Relaxed crystal structures

LaTaO4 (Cmcm), relaxed in r2SCAN:
{"group": "Cmcm", "cell": {"a": 3.977, "b": 15.338, "c": 5.609}, "sites": [["La", "4c", 0, 0.1835, 0.25], ["Ta", "4c", 0, 0.4124, 0.25], ["O", "8f", 0, 0.3164, 0.007], ["O", "4b", 0, 0.5, 0], ["O", "4c", 0, 0.9047, 0.25]]}

LaWO3N (Ima2), relaxed in r2SCAN:
{"group": "Ima2", "cell": {"a": 7.655, "b": 6.784, "c": 7.601}, "sites": [["La", "4b", 0.25, 0.8671, 0.75], ["W", "4b", 0.25, 0.128, 0.2501], ["O", "4b", 0.25, 0.9515, 0.0687], ["N", "4b", 0.25, 0.967, 0.4312], ["O", "8c", 0.4335, 0.2985, 0.2596]]}
